Relaxed crystal structures

Cs2BeCl4 (Pnma), relaxed in r2SCAN0:
{"group": "Pnma", "cell": {"a": 9.708, "b": 7.169, "c": 12.46}, "sites": [["Cs", "4c", 0.0257, 0.25, 0.1742], ["Cs", "4c", 0.3498, 0.25, 0.8969], ["Be", "4c", 0.2537, 0.25, 0.5822], ["Cl", "4c", 0.1956, 0.25, 0.4257], ["Cl", "4c", 0.4615, 0.25, 0.6012], ["Cl", "8d", 0.1747, 0.0189, 0.6524]]}

Li2BeCl4 (Pnma), relaxed in r2SCAN0:
{"group": "Pnma", "cell": {"a": 12.424, "b": 7.272, "c": 5.774}, "sites": [["Li", "4a", 0, 0, 0], ["Li", "4c", 0.2682, 0.25, 0.9908], ["Be", "4c", 0.0886, 0.25, 0.3971], ["Cl", "4c", 0.0903, 0.25, 0.7428], ["Cl", "4c", 0.4366, 0.25, 0.2387], ["Cl", "8d", 0.1632, 0.0268, 0.2575]]}

Na2BeCl4 (Pnma), relaxed in r2SCAN0:
{"group": "Pnma", "cell": {"a": 13.32, "b": 8.017, "c": 6.067}, "sites": [["Na", "4a", 0, 0, 0], ["Na", "4c", 0.2727, 0.25, 0.9826], ["Be", "4c", 0.0927, 0.25, 0.4044], ["Cl", "4c", 0.0924, 0.25, 0.7357], ["Cl", "4c", 0.4494, 0.25, 0.2173], ["Cl", "8d", 0.1637, 0.0463, 0.2775]]}

Li2MgCl4 (Imma), relaxed in r2SCAN0:
{"group": "Imma", "cell": {"a": 7.376, "b": 7.291, "c": 10.385}, "sites": [["Li", "4e", 0, 0.25, 0.1109], ["Li", "4b", 0, 0, 0.5], ["Mg", "4d", 0.25, 0.25, 0.75], ["Cl", "8h", 0, 0.986, 0.2513], ["Cl", "8i", 0.2641, 0.25, 0.9868]]}

Li2BeCl4 (Fd-3m), relaxed in r2SCAN0:
{"group": "Fd-3m", "origin": 2, "cell": {"a": 9.923}, "sites": [["Li", "16d", 0.5, 0.5, 0.5], ["Be", "8a", 0.125, 0.125, 0.125], ["Cl", "32e", 0.2446, 0.2446, 0.2446]]}

Li2BeCl4 (I-42m), relaxed in r2SCAN:
{"group": "I-42m", "cell": {"a": 5.663, "c": 9.476}, "sites": [["Li", "4d", 0, 0.5, 0.25], ["Be", "2a", 0, 0, 0], ["Cl", "8i", 0.2113, 0.2113, 0.1188]]}

Li2BeCl4 (I-4), relaxed in r2SCAN:
{"group": "I-4", "cell": {"a": 5.245, "c": 10.544}, "sites": [["Be", "2a", 0, 0, 0], ["Li", "2b", 0, 0, 0.5], ["Li", "2c", 0, 0.5, 0.25], ["Cl", "8g", 0.2234, 0.2203, 0.1144]]}

Li2BeCl4 (R-3), relaxed in r2SCAN0:
{"group": "R-3", "cell": {"a": 17.074, "c": 11.246}, "sites": [["Li", "18f", 0.1931, 0.9781, 0.4196], ["Li", "18f", 0.1937, 0.9876, 0.0857], ["Be", "18f", 0.1981, 0.9866, 0.7506], ["Cl", "18f", 0.2197, 0.1151, 0.7499], ["Cl", "18f", 0.3211, 0.9959, 0.748], ["Cl", "18f", 0.1301, 0.9239, 0.9003], ["Cl", "18f", 0.1254, 0.9179, 0.605]]}

Li2BeCl4 (P-42c), relaxed in r2SCAN0:
{"group": "P-42c", "cell": {"a": 5.75, "c": 11.593}, "sites": [["Be", "2a", 0, 0, 0.25], ["Li", "2b", 0.5, 0, 0.25], ["Li", "2e", 0, 0, 0], ["Cl", "8n", 0.207, 0.1957, 0.3532]]}

Li2BeCl4 (Fddd), relaxed in r2SCAN:
{"group": "Fddd", "origin": 2, "cell": {"a": 8.065, "b": 12.241, "c": 11.827}, "sites": [["Be", "8a", 0.125, 0.125, 0.125], ["Li", "16g", 0.125, 0.125, 0.3856], ["Cl", "32h", 0.9839, 0.032, 0.2303]]}

Li2BeCl4 (Pmn21), relaxed in r2SCAN0:
{"group": "Pmn2_1", "cell": {"a": 6.739, "b": 7.27, "c": 5.949}, "sites": [["Be", "2a", 0, 0.7042, 0.135], ["Li", "2a", 0, 0.3764, 0.4106], ["Li", "2a", 0, -0.0369, 0.7113], ["Cl", "2a", 0, 0.7022, 0.4705], ["Cl", "2a", 0, 0.4476, 0.0259], ["Cl", "4b", 0.2408, 0.8455, 0.0074]]}

Li2BeCl4 (P-3m1), relaxed in r2SCAN0:
{"group": "P-3m1", "cell": {"a": 7.228, "c": 5.779}, "sites": [["Li", "3e", 0.5, 0, 0], ["Li", "1b", 0, 0, 0.5], ["Be", "2d", "1/3", "2/3", 0.6021], ["Cl", "2d", "1/3", "2/3", 0.2566], ["Cl", "6i", 0.1827, 0.8173, 0.7399]]}

Li2BeCl4 (I-42d), relaxed in r2SCAN:
{"group": "I-42d", "cell": {"a": 8.448, "c": 7.756}, "sites": [["Li", "8d", 0.2192, 0.25, 0.125], ["Be", "4b", 0, 0, 0.5], ["Cl", "16e", 0.2977, 0.5277, 0.1394]]}

Li2BeCl4 (Pmn21), relaxed in r2SCAN0:
{"group": "Pmn2_1", "cell": {"a": 7.916, "b": 6.259, "c": 6.038}, "sites": [["Be", "2a", 0, 0.6809, 0.135], ["Li", "4b", 0.2472, 0.1881, 0.1329], ["Cl", "2a", 0, 0.6902, 0.4707], ["Cl", "2a", 0, 0.3741, 0.0286], ["Cl", "4b", 0.2123, 0.8255, 0.0225]]}

Cs2CaCl4 (I4/mmm), relaxed in r2SCAN0:
{"group": "I4/mmm", "cell": {"a": 5.375, "c": 17.276}, "sites": [["Cs", "4e", 0, 0, 0.3568], ["Ca", "2a", 0, 0, 0], ["Cl", "4c", 0, 0.5, 0], ["Cl", "4e", 0, 0, 0.1575]]}
